Relaxed structures from a DFT study of cyclo[CH2CH2CH2CHCH] adsorbed on Mo(321)

They can include metastable forms and reference structures, such as a clean host or a free molecule. Learned potentials proposed many of the starting structures, and made any amorphous part.

A slab (C5H8Mo66), relaxed in rev-vdW-DF2 with the first 30 atoms held:
79
Lattice="9.9571 0 0 -1.9914 11.1768 0 0 0 25" pbc="T T F"
Mo 0 0 6
Mo 7.966 1.863 6
Mo 5.974 3.726 6
Mo 3.983 5.588 6
Mo 1.991 7.451 6
Mo 0 9.314 6
Mo 2.987 0.532 6.841
Mo 0.996 2.395 6.841
Mo 8.961 4.258 6.841
Mo 6.97 6.121 6.841
Mo 4.978 7.983 6.841
Mo 2.987 9.846 6.841
Mo 5.974 1.065 7.683
Mo 3.983 2.927 7.683
Mo 1.991 4.79 7.683
Mo 0 6.653 7.683
Mo 7.966 8.516 7.683
Mo 5.974 10.379 7.683
Mo 8.961 1.597 8.525
Mo 6.97 3.46 8.525
Mo 4.978 5.322 8.525
Mo 2.987 7.185 8.525
Mo 0.996 9.048 8.525
Mo -0.996 10.911 8.525
Mo 3.983 0.266 9.366
Mo 1.991 2.129 9.366
Mo 0 3.992 9.366
Mo 7.966 5.854 9.366
Mo 5.974 7.717 9.366
Mo 3.983 9.58 9.366
Mo 6.981 0.799 10.225
Mo 5.001 2.647 10.227
Mo 3.016 4.516 10.226
Mo 1.021 6.38 10.206
Mo -0.975 8.245 10.21
Mo 6.992 10.103 10.206
Mo 0.036 1.313 11.064
Mo 7.995 3.17 11.073
Mo 6.022 5.013 11.081
Mo 4.024 6.891 11.069
Mo 2.035 8.757 11.067
Mo 0.04 10.626 11.065
Mo 3.019 1.84 11.883
Mo 1.032 3.713 11.898
Mo -0.956 5.561 11.918
Mo 7.009 7.427 11.896
Mo 5.019 9.28 11.895
Mo 3.02 11.157 11.908
Mo 8.015 0.472 12.739
Mo 3.992 4.235 12.761
Mo 2.012 6.116 12.78
Mo 0.034 7.978 12.751
Mo 8.002 9.834 12.765
Mo 5.996 2.4 12.859
Mo 0.972 1.085 13.481
Mo 8.934 2.895 13.51
Mo 4.946 6.684 13.464
Mo 2.968 8.523 13.502
Mo 0.987 10.414 13.497
Mo 6.976 4.799 13.555
Mo 1.929 3.456 14.202
Mo 0.017 5.346 14.224
Mo 7.97 7.213 14.2
Mo 5.948 9.023 14.241
Mo 4.033 10.844 14.226
Mo 3.947 1.518 14.268
C 6.978 2.993 15.022
C 5.951 1.848 15.296
H 7.999 2.555 15.309
H 6.628 5.18 15.591
H 6.568 0.977 15.716
C 6.647 4.119 16.025
H 4.505 4.434 16.088
H 3.864 2.235 16.184
C 4.997 2.341 16.399
C 5.265 3.838 16.622
H 7.447 4.182 16.781
H 5.123 1.731 17.306
H 5.22 4.106 17.687

A slab (C5H8Mo66), relaxed in rev-vdW-DF2 with the first 30 atoms held:
79
Lattice="9.9571 0 0 -1.9914 11.1768 0 0 0 25" pbc="T T F"
Mo 0 0 6
Mo 7.966 1.863 6
Mo 5.974 3.726 6
Mo 3.983 5.588 6
Mo 1.991 7.451 6
Mo 0 9.314 6
Mo 2.987 0.532 6.841
Mo 0.996 2.395 6.841
Mo 8.961 4.258 6.841
Mo 6.97 6.121 6.841
Mo 4.978 7.983 6.841
Mo 2.987 9.846 6.841
Mo 5.974 1.065 7.683
Mo 3.983 2.927 7.683
Mo 1.991 4.79 7.683
Mo 0 6.653 7.683
Mo 7.966 8.516 7.683
Mo 5.974 10.379 7.683
Mo 8.961 1.597 8.525
Mo 6.97 3.46 8.525
Mo 4.978 5.322 8.525
Mo 2.987 7.185 8.525
Mo 0.996 9.048 8.525
Mo -0.996 10.911 8.525
Mo 3.983 0.266 9.366
Mo 1.991 2.129 9.366
Mo 0 3.992 9.366
Mo 7.966 5.854 9.366
Mo 5.974 7.717 9.366
Mo 3.983 9.58 9.366
Mo 6.994 0.795 10.215
Mo 5.002 2.657 10.219
Mo 3.012 4.521 10.223
Mo 1.016 6.374 10.216
Mo -0.978 8.239 10.213
Mo 6.992 10.109 10.213
Mo 0.045 1.305 11.056
Mo 8.003 3.187 11.075
Mo 6.017 5.029 11.069
Mo 4.021 6.892 11.078
Mo 2.025 8.751 11.069
Mo 0.036 10.619 11.068
Mo 3.028 1.837 11.9
Mo 1.036 3.721 11.911
Mo -0.975 5.596 11.917
Mo 6.981 7.435 11.88
Mo 5.019 9.311 11.894
Mo 3.023 11.147 11.897
Mo 6.003 2.38 12.748
Mo 7.995 0.528 12.771
Mo 4.008 4.247 12.77
Mo 2.006 6.104 12.798
Mo 0.034 7.964 12.761
Mo 7.997 9.817 12.766
Mo 8.997 2.939 13.432
Mo 0.973 1.072 13.484
Mo 4.946 6.711 13.461
Mo 2.953 8.548 13.486
Mo 0.964 10.392 13.489
Mo 6.968 4.824 13.601
Mo 3.981 1.553 14.209
Mo 2.006 3.422 14.211
Mo 5.953 9.054 14.216
Mo 3.945 10.886 14.222
Mo -0.02 5.341 14.317
Mo 7.935 7.199 14.278
H 6.864 3.524 15.129
H -0.006 4.18 15.922
C 7.112 5.691 15.854
C 6.891 4.213 16.078
C 8.552 6.016 16.163
H 6.338 6.325 16.302
H 5.906 4.003 16.517
H 8.364 2.687 16.726
C -0.741 4.733 16.653
H -1.209 6.892 16.801
C 8.079 3.732 16.933
H -0.084 4.916 17.515
H 7.796 3.802 17.996

A slab (C5H8Mo66), relaxed in rev-vdW-DF2 with the first 30 atoms held:
79
Lattice="9.9571 0 0 -1.9914 11.1768 0 0 0 25" pbc="T T F"
Mo 0 0 6
Mo 7.966 1.863 6
Mo 5.974 3.726 6
Mo 3.983 5.588 6
Mo 1.991 7.451 6
Mo 0 9.314 6
Mo 2.987 0.532 6.841
Mo 0.996 2.395 6.841
Mo 8.961 4.258 6.841
Mo 6.97 6.121 6.841
Mo 4.978 7.983 6.841
Mo 2.987 9.846 6.841
Mo 5.974 1.065 7.683
Mo 3.983 2.927 7.683
Mo 1.991 4.79 7.683
Mo 0 6.653 7.683
Mo 7.966 8.516 7.683
Mo 5.974 10.379 7.683
Mo 8.961 1.597 8.525
Mo 6.97 3.46 8.525
Mo 4.978 5.322 8.525
Mo 2.987 7.185 8.525
Mo 0.996 9.048 8.525
Mo -0.996 10.911 8.525
Mo 3.983 0.266 9.366
Mo 1.991 2.129 9.366
Mo 0 3.992 9.366
Mo 7.966 5.854 9.366
Mo 5.974 7.717 9.366
Mo 3.983 9.58 9.366
Mo 6.992 0.797 10.218
Mo 4.997 2.658 10.22
Mo 3.001 4.517 10.216
Mo 1.013 6.388 10.212
Mo -0.974 8.251 10.216
Mo 6.993 10.112 10.217
Mo 0.043 1.308 11.063
Mo 7.995 3.173 11.066
Mo 6.012 5.028 11.072
Mo 4.022 6.89 11.065
Mo 2.029 8.753 11.067
Mo 0.042 10.623 11.07
Mo 0.993 3.725 11.841
Mo 3.022 1.857 11.919
Mo -0.978 5.592 11.877
Mo 7.006 7.44 11.903
Mo 5.012 9.297 11.902
Mo 3.022 11.166 11.908
Mo 7.99 0.518 12.765
Mo 5.993 2.376 12.785
Mo 3.987 4.227 12.791
Mo 1.988 6.072 12.772
Mo 0.013 7.955 12.771
Mo 7.987 9.829 12.773
Mo 8.962 2.964 13.437
Mo 0.982 1.109 13.475
Mo 6.963 4.83 13.477
Mo 4.942 6.675 13.469
Mo 2.951 8.535 13.465
Mo 0.969 10.406 13.483
Mo 7.944 7.162 14.219
Mo 5.936 9.023 14.218
Mo 3.96 10.887 14.228
Mo 3.991 1.542 14.262
Mo 1.97 3.412 14.317
Mo 0.061 5.316 14.32
H 3.278 6.092 15.841
H 0.96 6.578 15.946
C 0.993 4.327 16.206
C 2.204 3.488 16.484
H 0.034 3.905 16.547
C 1.3 5.761 16.657
C 2.831 5.812 16.812
H 2.015 2.51 16.945
H 4.278 4.156 16.882
C 3.24 4.376 17.176
H 0.768 5.981 17.598
H 3.152 6.558 17.552
H 3.169 4.224 18.269

A slab (C5H8Mo66), relaxed in rev-vdW-DF2 with the first 30 atoms held:
79
Lattice="9.9571 0 0 -1.9914 11.1768 0 0 0 25" pbc="T T F"
Mo 0 0 6
Mo 7.966 1.863 6
Mo 5.974 3.726 6
Mo 3.983 5.588 6
Mo 1.991 7.451 6
Mo 0 9.314 6
Mo 2.987 0.532 6.841
Mo 0.996 2.395 6.841
Mo 8.961 4.258 6.841
Mo 6.97 6.121 6.841
Mo 4.978 7.983 6.841
Mo 2.987 9.846 6.841
Mo 5.974 1.065 7.683
Mo 3.983 2.927 7.683
Mo 1.991 4.79 7.683
Mo 0 6.653 7.683
Mo 7.966 8.516 7.683
Mo 5.974 10.379 7.683
Mo 8.961 1.597 8.525
Mo 6.97 3.46 8.525
Mo 4.978 5.322 8.525
Mo 2.987 7.185 8.525
Mo 0.996 9.048 8.525
Mo -0.996 10.911 8.525
Mo 3.983 0.266 9.366
Mo 1.991 2.129 9.366
Mo 0 3.992 9.366
Mo 7.966 5.854 9.366
Mo 5.974 7.717 9.366
Mo 3.983 9.58 9.366
Mo 6.993 0.794 10.215
Mo 5 2.658 10.219
Mo 3.004 4.518 10.212
Mo 1.01 6.373 10.224
Mo -0.976 8.242 10.22
Mo 6.995 10.112 10.217
Mo 7.996 3.172 11.042
Mo 0.04 1.323 11.093
Mo 6.021 5.039 11.068
Mo 4.021 6.898 11.069
Mo 2.021 8.754 11.07
Mo 0.034 10.626 11.08
Mo 3.032 1.834 11.9
Mo 1.029 3.72 11.897
Mo -0.967 5.556 11.917
Mo 7.008 7.448 11.902
Mo 5.015 9.288 11.897
Mo 3.016 11.147 11.899
Mo 5.999 2.385 12.748
Mo 7.974 0.508 12.751
Mo 4.039 4.255 12.764
Mo 2.012 6.1 12.789
Mo 0.023 7.943 12.781
Mo 7.985 9.851 12.783
Mo 0.959 1.092 13.546
Mo 6.968 4.854 13.45
Mo 4.945 6.698 13.487
Mo 2.947 8.523 13.486
Mo 0.961 10.406 13.493
Mo 8.9 2.88 13.571
Mo 3.987 1.586 14.216
Mo 2.044 3.453 14.202
Mo 7.946 7.207 14.225
Mo 5.937 9.026 14.23
Mo 3.95 10.872 14.207
Mo 0.011 5.3 14.334
H 7.736 2.736 15.194
C 0.014 2.367 15.555
H 0.522 1.45 15.926
C 8.515 2.443 16.012
C 0.653 3.693 15.967
H -0.878 5.407 16.133
H 8.129 1.464 16.333
H 1.613 3.609 16.528
C -0.375 4.52 16.719
C 8.446 3.547 17.078
H 7.459 4.035 17.12
H 0.056 5.045 17.583
H 8.652 3.105 18.067

A slab (C5H8Mo66), relaxed in rev-vdW-DF2 with the first 30 atoms held:
79
Lattice="9.9571 0 0 -1.9914 11.1768 0 0 0 25" pbc="T T F"
Mo 0 0 6
Mo 7.966 1.863 6
Mo 5.974 3.726 6
Mo 3.983 5.588 6
Mo 1.991 7.451 6
Mo 0 9.314 6
Mo 2.987 0.532 6.841
Mo 0.996 2.395 6.841
Mo 8.961 4.258 6.841
Mo 6.97 6.121 6.841
Mo 4.978 7.983 6.841
Mo 2.987 9.846 6.841
Mo 5.974 1.065 7.683
Mo 3.983 2.927 7.683
Mo 1.991 4.79 7.683
Mo 0 6.653 7.683
Mo 7.966 8.516 7.683
Mo 5.974 10.379 7.683
Mo 8.961 1.597 8.525
Mo 6.97 3.46 8.525
Mo 4.978 5.322 8.525
Mo 2.987 7.185 8.525
Mo 0.996 9.048 8.525
Mo -0.996 10.911 8.525
Mo 3.983 0.266 9.366
Mo 1.991 2.129 9.366
Mo 0 3.992 9.366
Mo 7.966 5.854 9.366
Mo 5.974 7.717 9.366
Mo 3.983 9.58 9.366
Mo 6.991 0.799 10.216
Mo 5.001 2.66 10.217
Mo 3.01 4.522 10.218
Mo 1.014 6.384 10.22
Mo -0.982 8.242 10.216
Mo 6.987 10.114 10.212
Mo 0.037 1.302 11.067
Mo 8.008 3.172 11.07
Mo 6.018 5.034 11.064
Mo 4.012 6.899 11.066
Mo 2.029 8.754 11.072
Mo 0.039 10.615 11.065
Mo 6.967 7.45 11.841
Mo 3.021 1.846 11.902
Mo 1.03 3.715 11.908
Mo -0.961 5.583 11.918
Mo 4.996 9.318 11.877
Mo 3.023 11.165 11.904
Mo 7.978 0.504 12.772
Mo 5.995 2.378 12.773
Mo 4.007 4.243 12.766
Mo 2.01 6.101 12.785
Mo 0.004 7.953 12.791
Mo 7.963 9.798 12.772
Mo 4.979 6.689 13.438
Mo 0.96 1.084 13.465
Mo 8.934 2.954 13.483
Mo 6.956 4.835 13.476
Mo 2.98 8.556 13.477
Mo 0.959 10.401 13.47
Mo 3.944 1.572 14.218
Mo 1.968 3.436 14.229
Mo 3.961 10.887 14.219
Mo 0.008 5.268 14.262
Mo 7.944 7.137 14.316
Mo 6.034 9.04 14.321
H -0.699 9.809 15.843
H 6.942 10.304 15.953
C 6.97 8.052 16.206
C 8.178 7.209 16.484
H 6.01 7.63 16.548
C 7.28 9.485 16.661
C -1.146 9.53 16.815
H 7.987 6.231 16.943
H 0.298 7.872 16.882
C -0.74 8.094 17.177
H 6.751 9.703 17.604
H -0.821 10.275 17.554
H -0.812 7.941 18.27
